Relaxed structures: amorphous SiO2/HfO2 with an oxide layer of 75% Y and 25% Be

Each slab has the added oxide between SiO2 below and HfO2 above. Learned potentials melted, quenched and relaxed it. DFT then relaxed only its middle, for up to 12 steps.

A slab (Be2Hf24O107Si24Y6), relaxed in r2SCAN:
163
Lattice="10.5 0 0 0 10.5 0 0 0 29" pbc="T T F"
O 3.771 7.743 5.359
O 9.585 5.311 5.463
O 9.933 0.17 5.637
O 9.465 2.635 5.586
O 1.26 6.575 5.636
O 5.697 9.625 5.64
O 1.648 9.165 5.737
O 7.476 1.032 6
O 9.752 8.157 6.016
O 6.062 6.858 6.13
Si 2.315 7.725 6.056
Si 5.131 8.196 6.146
Si 10.224 6.617 6.201
O 4.958 1.707 6.337
Si 9.016 1.282 6.354
Si 9.757 3.975 6.391
Si 0.182 9.459 6.353
Si 6.038 0.501 6.463
O 5.662 4.224 6.705
O 0.708 3.971 7.108
Si 4.71 3.021 7.275
O 3.136 3.356 7.302
Si 5.891 5.716 7.304
O 8.655 4.036 7.579
O 2.402 7.455 7.666
O 4.741 8.423 7.717
O 9.818 6.382 7.772
O 0.458 9.829 7.929
O 6.136 0.165 8.022
O 9.345 1.273 7.974
Si 1.774 3.389 8.173
O 4.539 5.926 8.196
O 7.151 5.95 8.293
Si 8.667 5.42 8.413
Si 3.788 7.325 8.473
O 1.317 1.88 8.604
Si 0.189 0.711 8.763
O 5.104 2.772 8.819
O 1.923 4.153 9.58
Si 6.392 10.461 9.617
O 7.911 9.948 9.918
O 9.06 5.441 9.978
O 3.535 7.545 10.018
O 5.255 9.484 10.175
O 10.386 0.281 10.28
Si 5.126 2.542 10.443
O 6.171 1.314 10.505
O 9.937 8.163 10.514
Si 9.27 9.649 10.764
O 3.515 2.351 10.867
Si 9.171 6.77 10.972
O 7.68 7.436 11.042
Si 4.193 8.63 11.042
Si 2.321 3.533 11.053
O 5.626 3.633 11.534
O 2.944 9.418 11.652
O 1.139 2.647 11.756
O 2.725 4.756 11.972
O 5.111 7.749 12.049
O 9.938 6.031 12.191
Si 6.645 7.307 12.291
O 9.114 9.968 12.332
Y 2.419 0.729 12.535
O 6.785 5.727 12.496
Y 9.66 3.57 12.639
Si 6.243 4.288 12.918
O 4.508 0.681 12.982
Y 1.465 5.999 13.131
O 7.553 3.437 13.367
O 7.27 8.171 13.476
Si 9.504 0.07 13.796
O 9.504 1.704 13.787
O 0.588 10.164 14.067
O 0.233 4.387 14.235
O 5.266 4.64 14.182
O 1.86 7.759 14.31
Si 4.732 0.815 14.547
Be 1.46 9.138 14.812
O 8.325 10.253 14.884
O 3.148 1.296 14.997
O 5.6 2.12 14.985
O 2.491 5.271 15.015
O 4.954 7.369 14.977
Y 7.765 2.089 15.278
Be 5.585 5.907 15.253
Hf 6.726 8.581 15.296
O 5.361 10.066 15.354
O 7.123 6.325 15.521
Y 3.916 3.547 15.568
Hf 3.16 7.29 15.834
O 2.397 9.392 16.043
Hf 0.787 4.768 16.129
O 9.783 6.14 16.22
O 8.233 4.029 16.448
Si 8.256 5.674 16.466
O 4.661 5.396 16.583
O 1.545 2.953 16.838
Hf 2.508 0.702 16.957
O 7.625 8.513 17.107
O 1.915 6.205 17.177
O 4.07 1.949 17.383
O 7.735 1.705 17.475
O 4.236 7.791 17.599
O 0.723 0.82 17.97
O 7.837 5.948 18.048
O 0.715 8.3 18.138
O 0.081 4.587 18.415
Hf 4.404 5.86 18.509
Y 7.829 3.769 18.732
O 2.882 10.055 18.741
Hf 0.82 2.771 18.854
O 5.705 4.349 18.874
O 3.076 4.42 18.892
Hf 0.911 6.476 18.886
Hf 7.79 7.865 18.909
Hf 7.685 0.609 19.031
Hf 4.342 2.849 19.129
O 6.263 9.68 19.091
Hf 4.426 8.899 19.192
O 9.129 9.707 19.258
Hf 0.635 9.764 19.268
O 9.461 2.069 19.582
O 5.857 7.147 19.589
O 6.164 1.892 19.663
O 2.492 1.99 19.674
O 9.563 7.03 19.68
O 2.74 7.087 19.662
O 0.796 3.245 21.244
O 4.302 3.244 21.238
O 7.8 3.245 21.241
O 0.801 8.495 21.255
O 4.303 8.496 21.255
O 7.804 8.499 21.256
O 0.8 0.718 21.442
O 4.301 0.717 21.441
O 7.801 0.717 21.449
O 0.802 5.97 21.442
O 4.302 5.97 21.438
O 7.801 5.972 21.443
Hf 2.551 1.834 21.725
Hf 6.05 1.833 21.726
Hf 9.55 1.835 21.73
Hf 2.552 7.087 21.735
Hf 6.051 7.088 21.735
Hf 9.552 7.088 21.736
Hf 0.8 4.498 22.828
Hf 4.301 4.497 22.823
Hf 7.799 4.497 22.827
Hf 7.801 9.749 22.841
Hf 0.801 9.752 22.837
Hf 4.3 9.751 22.838
O 2.552 3.205 23.194
O 6.049 3.203 23.195
O 9.547 3.205 23.202
O 2.551 8.457 23.209
O 6.052 8.455 23.21
O 9.554 8.457 23.212
O 2.551 0.401 23.259
O 6.047 0.398 23.262
O 9.552 0.4 23.263
O 2.553 5.645 23.256
O 6.048 5.644 23.256
O 9.55 5.645 23.256

A slab (Be2Hf24O107Si24Y6), relaxed in r2SCAN:
163
Lattice="10.5 0 0 0 10.5 0 0 0 29" pbc="T T F"
O 0.125 0.099 5.463
O 0.422 7.996 5.521
O 2.744 9.601 5.67
O 8.546 9.056 5.767
O 8.246 1.367 5.887
Si 1.164 9.407 5.929
O 8.871 6.288 6.03
O 7.656 3.997 6.072
Si 9.131 0.048 6.17
Si 9.46 7.758 6.25
O 4.395 0.877 6.62
O 6.388 6.367 6.607
O 4.925 8.612 6.685
Si 7.702 5.45 6.806
Si 7.792 2.586 6.877
Si 3.871 9.848 6.855
O 3.899 6.18 7.327
O 3.931 3.467 7.431
Si 5.206 7.167 7.368
O 6.352 2.299 7.531
O 1.158 9.436 7.54
Si 4.771 2.083 7.663
O 9.299 10.493 7.799
O 9.624 7.905 7.886
O 8.867 2.793 8.088
Si 3.706 4.853 8.263
Si 10.282 9.322 8.347
O 7.91 5.144 8.412
O 3.472 9.816 8.443
O 5.641 7.363 8.933
O 2.251 5.004 8.962
O 4.45 1.598 9.176
Si 8.786 3.986 9.199
O 4.889 4.864 9.365
O 10.226 4.579 9.577
Si 4.182 0.08 9.711
Si 1.254 4.309 10.017
O 0.048 9.531 9.956
Si 5.375 6.246 10.08
O 1.487 2.765 10.214
O 5.545 9.914 10.322
O 7.852 3.59 10.463
O 1.8 7.779 10.7
O 6.703 6.014 10.895
O 3.16 0.105 11.032
O 4.117 6.675 11.003
Y 0.93 1.018 11.217
O 1.655 5.222 11.348
Si 0.496 8.557 11.291
O 7.807 0.349 11.443
Si 2.6 6.617 11.475
Si 7.321 4.671 11.607
O 9.841 7.527 11.657
Si 6.276 10.348 11.728
O 8.729 5.207 12.153
O 5.203 1.005 12.306
O 0.896 9.621 12.408
Si 3.668 0.503 12.61
O 6.243 4.159 12.65
O 9.958 1.465 12.664
Si 8.596 0.647 12.856
O 2.507 1.633 12.926
Si 9.267 6.549 12.865
O 6.428 9.397 13.014
Be 1.395 5.359 13.092
O 2.461 6.612 13.068
O 7.512 1.566 13.673
O 1.706 3.957 13.72
O 0.037 5.93 13.68
O 8.172 7.33 13.696
Be 7.673 8.755 13.892
O 8.864 9.911 13.885
O 3.788 10.102 13.918
Si 2.599 2.72 14.254
O 4.152 2.865 14.585
O 8.204 4.058 14.653
Y 5.825 4.409 14.707
Y 5.643 0.35 14.932
Si 8.073 2.498 14.917
O 4.748 6.833 14.868
Y 0.303 0.246 15.002
Y 2.602 7.403 15.132
Y 10.473 4.211 15.248
O 9.486 2.006 15.45
O 1.685 2.107 15.472
O 6.689 8.811 15.478
O 1.48 9.138 15.739
O 6.7 2.272 15.783
Si 5.968 7.343 15.768
O 1.569 5.686 15.856
O 6.879 6.008 15.905
O 5.558 0.354 17.282
O 0.317 0.429 17.352
O 0.336 3.923 17.429
O 5.547 7.591 17.354
O 5.635 3.988 17.513
O 2.929 7.458 17.48
O 8.063 0.439 17.62
O 2.841 0.452 17.617
O 2.857 3.9 17.659
O 8.136 3.927 17.656
O 0.411 7.435 17.665
Hf 1.659 2.175 17.806
O 8.058 7.48 17.778
Hf 1.539 9.201 17.815
Hf 6.842 2.213 17.89
Hf 1.589 5.688 17.865
Hf 6.916 9.236 17.937
Hf 6.944 5.617 17.957
Hf 4.231 0.42 19.054
Hf 9.514 0.462 19.073
Hf 9.549 3.91 19.122
Hf 4.258 3.962 19.072
Hf 9.547 7.444 19.141
Hf 4.218 7.471 19.078
O 5.387 2.141 19.257
O 0.205 2.166 19.259
O 0.151 5.623 19.347
O 5.414 5.783 19.273
O 5.431 9.2 19.306
O 0.137 9.269 19.324
O 2.891 2.172 19.527
O 8.146 2.187 19.548
O 2.918 5.745 19.52
O 2.887 9.158 19.507
O 8.174 5.652 19.592
O 8.138 9.261 19.582
O 4.046 0.444 21.217
O 9.298 0.445 21.229
O 9.297 3.948 21.23
O 4.046 3.951 21.222
O 4.045 7.444 21.219
O 9.299 7.442 21.229
O 1.519 0.444 21.415
O 6.771 0.445 21.419
O 1.516 3.948 21.409
O 6.772 3.946 21.419
O 1.516 7.441 21.415
O 6.77 7.446 21.421
Hf 2.635 2.197 21.697
Hf 7.888 2.195 21.709
Hf 2.636 5.695 21.701
Hf 7.888 5.697 21.713
Hf 2.634 9.193 21.699
Hf 7.886 9.196 21.711
Hf 0.053 0.443 22.81
Hf 5.296 0.444 22.803
Hf 0.054 3.944 22.81
Hf 5.3 3.946 22.806
Hf 0.051 7.442 22.813
Hf 5.296 7.445 22.807
O 1.201 2.197 23.226
O 4.003 2.196 23.171
O 6.445 2.195 23.23
O 9.258 2.195 23.184
O 1.2 5.69 23.233
O 4.002 5.704 23.18
O 6.444 5.694 23.235
O 9.255 5.701 23.189
O 1.201 9.192 23.232
O 4.003 9.197 23.172
O 6.445 9.196 23.235
O 9.259 9.197 23.182

A slab (Be2Hf24O107Si24Y6), relaxed in r2SCAN:
163
Lattice="10.5 0 0 0 10.5 0 0 0 29" pbc="T T F"
O 7.008 1.477 5.384
O 7.602 4.289 5.417
O 7.91 9.407 5.47
O 3.692 1.853 5.584
O 8.846 6.849 5.643
O 3.615 4.779 5.685
O 2.352 7.379 5.76
O 5.194 10.15 5.788
O 0.074 8.82 5.993
Si 6.789 10.482 6.029
O 2.514 9.981 6.086
Si 7.038 2.917 6.154
Si 9.007 8.393 6.195
Si 3.836 0.393 6.338
Si 3.943 3.288 6.339
Si 7.943 5.652 6.29
Si 2.973 6.073 6.507
Si 1.629 8.667 6.481
O 6.534 6.389 6.602
O 5.534 3.272 6.695
O 8.116 2.613 7.32
O 1.665 5.462 7.258
O 4.109 6.675 7.513
O 2.869 3.189 7.569
O 6.96 10.434 7.649
O 8.678 5.124 7.653
O 8.649 8.45 7.794
O 3.984 0.674 7.944
O 0.127 3.354 7.872
Si 5.672 6.67 7.933
Si 1.584 4.051 8.037
O 1.655 8.47 8.107
Si 9.042 3.619 8.168
O 6.181 8.06 8.629
Si 7.398 9.168 8.569
O 5.913 5.393 8.901
Si 3.308 0.765 9.44
O 1.895 4.272 9.601
O 8.969 3.314 9.719
Si 1.505 8.168 9.657
O 2.074 1.619 9.859
O 10.409 8.146 10.022
O 8.062 6.567 10.079
O 7.644 9.724 10.051
O 2.209 6.822 10.213
O 2.38 9.489 10.23
O 10.434 5.597 10.447
Si 6.672 5.713 10.359
O 4.488 0.749 10.511
Si 9.534 6.901 10.635
Si 1.543 5.402 10.71
Si 8.216 3.154 11.134
O 7.048 4.297 11.082
O 7.63 1.662 11.158
O 5.724 6.683 11.252
Si 7.571 0.065 11.466
Y 1.209 2.556 11.769
Si 2.12 9.69 11.894
O 1.797 4.647 12.075
O 1.011 0.31 12.153
Si 4.683 0.542 12.15
O 9.418 7.209 12.231
O 6.151 10.402 12.233
O 9.379 3.311 12.265
O 8.756 10.008 12.364
O 1.444 8.366 12.471
O 3.58 9.874 12.556
Si 5.68 6.762 12.904
O 4.25 1.817 13.015
O 4.469 5.716 13.248
O 7.166 6.094 13.212
Hf 10.244 9.137 13.362
Si 8.661 6.528 13.544
Be 9.375 3.725 13.818
O 5.441 8.084 13.783
O 1.487 2.268 14.025
O 9.518 5.281 14.114
O 8.729 7.841 14.482
Be 0.182 1.629 14.638
O 10.472 0.085 14.69
O 9.494 2.569 14.811
Si 4.295 5.484 14.84
Hf 3.281 2.129 14.861
O 0.767 8.22 15.018
Y 3.36 8.576 15.148
O 7.189 0.289 15.286
O 3.976 3.97 15.268
O 3.562 0.282 15.459
O 5.695 5.963 15.501
O 2.999 6.259 15.517
Y 6.872 8.735 15.666
O 7.154 3.291 15.892
Y 0.37 6.268 16.014
Hf 8.155 1.637 16.193
Hf 0.183 9.526 16.539
Hf 7.019 5.038 16.723
O 4.9 8.581 16.679
O 9.057 5.501 16.849
O 2.819 2.314 16.924
O 10.137 1.024 16.983
O 8.69 9.141 16.985
O 2.21 9.267 16.953
Y 3.177 4.738 17.462
Hf 3.276 0.454 17.581
O 0.999 4.883 17.636
O 5.201 0.866 17.785
O 5.327 4.603 17.81
O 6.97 7.108 17.762
O 0.149 7.816 17.76
O 7.976 1.343 18.296
O 3.244 6.893 18.374
O 7.799 4.216 18.52
Hf 5.098 7.901 18.592
Hf 9.754 4.727 18.659
Hf 8.476 8.139 18.739
O 1.45 0.257 18.781
Hf 10.111 1.021 18.985
Y 1.881 8.385 19.157
O 6.706 9.284 19.189
Hf 6.356 0.821 19.284
O 3.937 9.499 19.36
O 9.947 2.899 19.618
Hf 6.175 4.465 19.606
O 9.374 6.385 19.65
O 9.505 9.716 19.671
O 5.385 2.675 19.826
O 5.274 6.246 19.851
O 2.779 1.005 21.311
O 8.029 0.988 21.311
O 2.78 4.499 21.305
O 8.029 4.489 21.305
O 2.779 8.007 21.308
O 8.029 7.991 21.309
O 0.058 0.998 21.507
O 5.308 0.996 21.504
O 0.058 4.496 21.507
O 5.308 4.496 21.501
O 0.056 8.001 21.508
O 5.308 7.999 21.503
Hf 4.193 2.747 21.79
Hf 9.444 2.745 21.792
Hf 4.196 6.248 21.786
Hf 9.446 6.245 21.792
Hf 4.192 9.748 21.793
Hf 9.442 9.748 21.795
Hf 1.529 1.001 22.898
Hf 6.778 0.991 22.895
Hf 1.534 4.498 22.893
Hf 6.781 4.491 22.891
Hf 1.531 8.001 22.895
Hf 6.779 7.991 22.894
O 5.632 2.744 23.318
O 8.073 2.74 23.263
O 0.383 2.75 23.323
O 2.827 2.754 23.267
O 5.636 6.245 23.315
O 8.078 6.235 23.264
O 0.389 6.25 23.318
O 2.829 6.251 23.259
O 5.631 9.744 23.321
O 8.073 9.736 23.269
O 0.381 9.753 23.324
O 2.824 9.752 23.268

A slab (Be2Hf24O107Si24Y6), relaxed in r2SCAN:
163
Lattice="10.5 0 0 0 10.5 0 0 0 29" pbc="T T F"
O 0.666 5.363 5.281
O 9.705 2.914 5.362
O 2.442 7.147 5.65
O 4.953 0.424 5.721
O 10.183 0.298 5.79
O 7.594 1.298 5.801
O 0.193 8.203 5.887
O 2.316 9.972 5.887
Si 9.18 1.547 6.139
Si 10.303 4.247 6.096
O 4.221 5.457 6.129
Si 0.956 6.766 6.104
O 5.508 2.968 6.256
O 4.506 8.368 6.349
Si 6.073 1.426 6.403
O 6.653 5.391 6.394
Si 0.749 9.684 6.353
Si 3.874 9.891 6.424
O 9.153 5.271 6.555
Si 3.725 6.947 6.586
Si 5.353 4.503 6.773
O 0.578 3.699 7.417
Si 7.882 5.614 7.399
O 9.308 1.839 7.738
O 0.909 6.389 7.703
O 6.154 0.969 7.969
O 7.91 7.113 8.05
O 0.769 9.697 7.986
O 3.804 10.355 7.988
O 3.369 6.848 8.182
O 5.13 4.514 8.394
Si 10.492 2.656 8.513
O 7.689 4.542 8.621
Si 4.909 0.551 8.938
O 1.204 1.643 8.891
Si 2.011 6.292 8.889
Si 0.894 0.091 9.351
Si 6.323 4.74 9.473
Si 7.605 7.365 9.625
O 7.073 8.842 9.647
O 4.472 1.962 9.665
O 2.085 4.868 9.657
O 9.87 3.375 9.789
O 9.87 0.007 9.907
O 1.56 7.35 10.032
O 6.494 6.231 10.146
O 5.049 10.091 10.199
O 1.922 10.189 10.557
O 8.813 7.237 10.693
O 6.098 3.801 10.758
Si 6.419 9.65 10.906
O 7.404 0.463 11.012
Si 4.83 2.761 11.018
Si 9.006 0.34 11.223
Si 2.193 4.412 11.226
Si 9.89 3.276 11.417
O 3.587 3.688 11.439
Si 1.633 7.248 11.621
O 9.509 1.746 11.808
O 0.975 3.536 11.778
O 8.965 4.41 12.025
O 2.273 5.816 12.1
Si 9.22 7.894 12.143
O 6.277 8.786 12.213
O 9.159 9.512 12.166
Si 2.325 9.963 12.163
O 5.287 1.981 12.318
O 2.604 8.313 12.32
O 0.229 7.37 12.367
O 3.78 10.481 12.592
Y 7.284 5.381 12.801
O 1.183 10.422 13.145
O 8.323 7.315 13.341
Si 4.553 1.091 13.489
O 6.967 3.775 14.041
O 5.821 0.512 14.331
O 3.432 1.908 14.282
Y 6.897 9.059 14.306
O 9.616 2.284 14.429
O 4.983 5.461 14.522
Y 2.647 6.532 14.534
Be 5.658 4.093 14.756
Y 0.233 0.507 14.967
O 1.896 4.564 14.978
O 8.745 9.923 15.046
Y 7.475 1.991 15.156
Hf 10.488 3.821 15.474
O 1.178 7.752 15.545
O 9.428 5.646 15.686
O 6.915 7.443 15.725
O 5.259 3.017 15.766
Hf 3.078 3.084 15.864
O 1.24 2.215 16.026
O 3.812 7.55 16.007
Y 9.41 7.898 16.087
Hf 5.432 6.339 16.42
O 8.787 3.188 16.566
O 3.946 4.814 17.198
O 6.723 4.812 17.175
Hf 2.288 8.482 17.203
O 0.334 9.557 17.151
O 3.442 10.088 17.331
O 0.283 4.367 17.435
O 7.066 1.842 17.532
Hf 8.694 5.09 17.579
O 7.146 9.513 17.62
O 3.536 2.319 17.665
Be 8.503 2.313 17.75
Hf 5.409 3.161 17.919
O 8.596 7.042 18.035
O 5.366 6.9 18.411
O 2.366 6.982 18.402
O 9.43 1.499 18.603
Hf 3.395 0.677 18.939
Hf 6.962 7.989 18.905
Hf 7.017 0.405 19.035
O 1.458 1.444 18.996
Hf 0.412 3.183 19.013
Hf 0.117 10.347 18.98
Hf 3.566 5.604 19.072
O 5.288 1.466 19.201
O 9.014 4.074 19.33
O 1.944 9.539 19.422
O 2.027 4.29 19.513
O 5.202 4.329 19.498
O 8.766 9.573 19.539
O 5.634 9.459 19.566
O 0.149 2.727 21.128
O 3.652 2.725 21.123
O 7.15 2.729 21.122
O 0.158 7.978 21.11
O 3.652 7.976 21.12
O 7.151 7.978 21.113
O 0.155 0.007 21.306
O 3.656 0.004 21.319
O 7.153 0.006 21.314
O 0.157 5.253 21.312
O 3.655 5.252 21.313
O 7.155 5.256 21.311
Hf 1.905 4.137 21.606
Hf 5.405 4.139 21.602
Hf 8.903 4.141 21.607
Hf 1.904 9.39 21.598
Hf 5.405 9.39 21.604
Hf 8.904 9.393 21.592
Hf 0.154 1.472 22.708
Hf 3.655 1.476 22.708
Hf 7.155 1.477 22.706
Hf 0.157 6.729 22.696
Hf 3.656 6.723 22.703
Hf 7.156 6.728 22.699
O 1.901 0.327 23.127
O 5.407 0.327 23.134
O 8.907 0.329 23.124
O 1.904 2.769 23.082
O 5.402 2.77 23.077
O 8.898 2.773 23.084
O 1.907 5.579 23.128
O 5.406 5.577 23.127
O 8.906 5.584 23.126
O 1.899 8.021 23.073
O 5.408 8.018 23.076
O 8.906 8.024 23.063

A slab (Be2Hf24O107Si24Y6), relaxed in r2SCAN:
163
Lattice="10.5 0 0 0 10.5 0 0 0 29" pbc="T T F"
O 9.567 7.525 5.179
O 6.724 8.22 5.157
O 1.742 6.793 5.635
O 4.538 7.1 5.678
Si 8.147 7.855 5.947
Si 5.357 8.448 6.096
Si 0.199 6.823 6.157
O 7.968 3.675 6.327
O 10.166 5.298 6.407
Si 3.17 6.574 6.407
O 4.016 9.436 6.438
O 6.979 1.038 6.62
O 5.403 3.307 6.607
O 3.407 5.007 6.659
O 8.493 9.266 6.729
O 7.877 6.436 6.792
Si 6.842 2.643 6.955
Si 8.683 5.002 7.013
Si 7.304 10.127 7.441
O 6.141 8.973 7.453
Si 4.506 4.257 7.574
O 0.11 7.643 7.559
O 3.148 7.397 7.811
Si 3.329 9.028 7.886
O 1.824 9.548 8.136
O 5.345 5.358 8.488
O 6.963 2.756 8.565
O 3.683 3.305 8.585
O 8.854 4.557 8.586
Si 0.592 8.653 8.723
O 7.638 0.006 8.967
O 9.391 1.949 9.213
O 4.172 9.455 9.202
O 10.077 9.801 9.206
Si 8.349 3.212 9.32
Si 9.021 0.408 9.695
O 2.675 0.898 9.952
Si 3.227 2.463 9.97
Si 4.883 5.893 9.988
O 5.326 7.444 10.091
O 3.278 5.706 10.208
O 1.597 8.651 10.212
Si 2.894 9.757 10.291
O 1.991 3.417 10.53
O 8.158 3.631 10.85
Si 2.002 5.043 10.972
O 0.613 5.775 10.962
O 8.663 0.152 11.236
O 4.365 2.427 11.174
O 5.602 5.238 11.3
Si 5.221 8.451 11.353
O 6.428 9.496 11.512
O 3.797 9.231 11.58
O 10.026 2.013 11.859
Si 8.877 3.057 12.187
Si 7.93 9.584 12.189
O 8.691 8.225 12.354
O 2.372 4.784 12.582
O 2.755 0.975 12.7
Si 4.121 1.79 12.697
Y 9.812 6.437 12.745
O 5.433 7.512 12.692
Si 5.931 5.919 12.759
Y 1.226 2.537 12.865
O 7.647 2.585 13.137
O 9.7 4.171 13.093
O 5.404 1.035 13.347
O 7.376 5.605 13.297
Be 6.933 1.286 13.386
O 7.644 10.356 13.668
O 3.754 3.015 13.767
O 4.754 5.382 13.82
Si 3.337 4.574 13.853
O 0.884 6.789 14.108
Y 5.445 9.482 14.653
O 0.956 1.941 14.84
Y 8.344 4.074 14.931
O 2.639 4.99 15.24
O 9.123 6.427 15.298
O 6.076 7.557 15.399
O 8.329 2.059 15.663
Hf 0.721 6.087 15.873
O 3.587 10.177 15.864
Hf 8.564 0.271 15.976
Hf 1.83 0.867 16.099
Y 4.578 6.023 16.093
O 6.786 4.898 16.295
O 6.661 10.134 16.254
O 0.078 10.174 16.272
O 10.141 4.366 16.356
Hf 7.605 6.82 16.465
O 3.227 7.654 16.51
Be 0.667 9.03 17.181
Si 3.421 9.098 17.178
O 0.595 7.521 17.299
O 4.455 4.25 17.449
O 2.204 2.129 17.563
O 8.078 8.284 17.781
O 1.995 9.765 17.754
O 8.376 0.433 17.949
O 5.64 6.457 17.976
O 1.391 5.186 18.091
O 4.765 9.168 18.085
O 8.344 5.753 18.151
Hf 9.852 4.273 18.35
Hf 6.378 4.388 18.391
Hf 6.711 9.674 18.403
Hf 2.915 3.942 18.543
O 8.057 3.239 18.638
O 5.473 2.597 19.23
O 10.459 2.586 19.182
Hf 1.281 6.886 19.449
Y 1.518 1.008 19.475
O 2.965 7.919 19.511
Hf 8.654 1.493 19.616
Hf 8.45 7.128 19.653
Hf 4.814 7.153 19.664
O 10.195 8.013 19.749
O 3.39 5.432 19.935
O 6.635 8.188 19.871
O 3.633 0.372 20.027
O 6.87 0.364 20.037
O 10.144 5.458 20.032
O 10.119 0.216 20.125
Si 4.432 1.803 20.14
O 3.08 2.743 20.133
O 6.575 5.432 20.101
O 1.454 1.433 21.716
O 4.966 1.435 21.713
O 8.459 1.44 21.713
O 1.463 6.683 21.708
O 4.958 6.685 21.71
O 8.458 6.688 21.708
O 1.46 4.154 21.904
O 4.959 4.156 21.901
O 8.459 4.161 21.908
O 1.457 9.406 21.905
O 4.958 9.407 21.91
O 8.458 9.411 21.904
Hf 3.208 0.02 22.196
Hf 6.708 0.026 22.198
Hf 10.208 0.026 22.197
Hf 3.209 5.272 22.191
Hf 6.708 5.274 22.191
Hf 10.21 5.272 22.191
Hf 1.458 2.687 23.299
Hf 4.96 2.688 23.295
Hf 8.459 2.688 23.299
Hf 1.457 7.933 23.294
Hf 4.957 7.935 23.297
Hf 8.457 7.938 23.293
O 3.211 1.391 23.665
O 6.713 1.393 23.673
O 10.206 1.392 23.674
O 3.209 3.833 23.721
O 6.706 3.836 23.72
O 10.21 3.835 23.722
O 3.209 6.639 23.666
O 6.707 6.642 23.665
O 10.211 6.642 23.662
O 3.205 9.082 23.724
O 6.708 9.084 23.723
O 10.206 9.083 23.721

A slab (Be2Hf24O107Si24Y6), relaxed in r2SCAN:
163
Lattice="10.5 0 0 0 10.5 0 0 0 29" pbc="T T F"
O 8.241 4.316 5.269
O 5.349 4.508 5.401
O 0.232 5.026 5.388
O 10.277 2.437 5.79
O 2.716 5.594 5.802
O 0.695 7.567 5.858
Si 9.689 3.949 5.974
O 0.072 10.287 6.037
Si 6.854 4.629 6.083
O 8.18 1.117 6.23
Si 1.188 6.043 6.205
O 2.595 9.152 6.217
Si 3.985 4.705 6.327
O 5.634 1.477 6.45
Si 0.996 9.025 6.525
Si 9.772 1.103 6.588
O 3.477 3.138 6.565
O 6.851 6.189 6.593
O 5.046 8.304 7.03
Si 7.044 1.832 7.145
O 6.988 3.467 7.235
Si 4.295 1.884 7.262
Si 3.743 9.258 7.366
Si 5.669 6.847 7.532
O 3.729 0.395 7.58
O 9.613 4.097 7.601
O 4.532 5.652 7.577
O 0.929 5.877 7.816
O 0.747 9.041 8.136
O 9.845 1.242 8.24
O 7.288 1.22 8.641
O 4.702 2.615 8.647
Si 10.188 5.199 8.64
O 3.22 8.6 8.759
O 8.946 6.193 8.924
O 6.398 7.083 8.958
Si 8.727 1.116 9.389
Si 1.679 8.579 9.393
O 0.33 4.474 9.904
Si 7.646 6.521 9.862
Si 4.23 3.041 10.108
O 1.475 7.145 10.088
O 2.599 2.971 10.166
O 8.964 10.206 10.17
O 9.015 2.256 10.513
O 4.741 4.516 10.49
O 7.206 5.173 10.644
O 1.062 9.558 10.591
Si 1.514 3.958 10.868
O 7.999 7.607 11
O 4.921 2.005 11.17
Si 10.119 9.877 11.256
O 2.362 5.154 11.506
Si 5.848 5.072 11.552
Si 1.781 6.669 11.633
Si 9.842 2.257 11.907
O 0.671 3.143 11.987
O 10.416 0.728 12.161
O 2.925 7.678 12.183
O 5.558 6.354 12.417
O 0.489 6.552 12.536
O 9.517 8.96 12.469
Si 8.102 8.035 12.565
Si 5.288 2.458 12.682
O 6.005 3.888 12.687
O 8.861 2.599 13.117
O 3.598 10.13 13.149
O 6.822 8.815 13.15
O 6.404 1.525 13.418
Be 3.007 1.008 13.499
O 3.924 2.291 13.525
Si 3.048 8.588 13.519
O 8.329 6.899 13.715
Si 7.859 1.892 14.177
O 1.595 8.663 14.204
O 8.254 0.339 14.431
Y 5.521 10.011 14.387
Y 0.234 10.388 14.42
O 1.913 1.19 14.513
Y 6.077 6.705 14.461
O 4.283 8.106 14.466
Y 10.45 6.72 14.554
O 7.834 2.782 15.49
O 2.119 4.472 15.619
Y 3.068 2.635 15.665
O 9.813 4.796 15.719
O 9.927 8.624 15.759
O 5.028 1.12 15.982
O 5.881 5.173 16.088
O 10.055 0.948 16.208
Be 8.954 3.587 16.172
O 6.353 8.584 16.168
Y 8.257 9.874 16.333
O 1.352 6.779 16.536
Hf 0.862 4.815 17.024
O 1.577 2.741 17.579
Hf 0.506 8.23 17.557
O 4.125 3.096 17.722
O 9.451 3.199 17.705
O 1.514 10.137 17.742
Hf 5.305 1.286 17.914
Hf 5.537 4.673 17.887
O 4.208 9.948 17.941
Hf 0.204 1.249 18.019
O 4.584 6.598 18.015
O 9.773 6.663 17.955
Hf 5.5 8.416 18.021
O 9.527 9.812 18.099
O 6.842 10.448 18.191
O 6.594 2.773 18.444
O 1.911 4.961 18.936
O 7.229 5.138 18.876
O 7.143 8.076 19.123
O 1.853 8.067 19.181
Hf 2.796 3.036 19.342
Hf 8.321 3.279 19.337
Hf 2.775 10.018 19.375
Hf 3.142 6.51 19.474
Hf 8.568 6.537 19.453
Hf 8.246 9.84 19.553
O 1.663 1.307 19.682
O 9.2 1.341 19.734
O 4.225 1.334 19.769
O 4.285 4.719 19.898
O 4.303 8.341 19.942
O 9.52 4.789 20.009
O 9.518 8.312 20.052
O 3.068 3.057 21.573
O 8.318 3.051 21.574
O 3.067 6.552 21.573
O 8.317 6.555 21.573
O 3.066 10.051 21.572
O 8.316 10.053 21.574
O 0.347 3.052 21.769
O 5.596 3.052 21.771
O 0.345 6.548 21.77
O 5.596 6.554 21.768
O 0.343 10.051 21.77
O 5.597 10.053 21.77
Hf 4.484 1.302 22.054
Hf 9.732 1.302 22.056
Hf 4.482 4.803 22.056
Hf 9.732 4.8 22.056
Hf 4.482 8.303 22.055
Hf 9.731 8.299 22.055
Hf 1.82 3.051 23.159
Hf 7.07 3.052 23.16
Hf 1.819 6.549 23.159
Hf 7.068 6.553 23.158
Hf 1.818 10.05 23.157
Hf 7.07 10.052 23.161
O 3.116 1.304 23.525
O 8.367 1.305 23.531
O 3.116 4.805 23.532
O 8.364 4.803 23.528
O 3.117 8.302 23.53
O 8.367 8.302 23.532
O 0.675 1.302 23.582
O 5.924 1.302 23.585
O 0.673 4.8 23.586
O 5.923 4.804 23.583
O 0.675 8.3 23.58
O 5.925 8.305 23.582
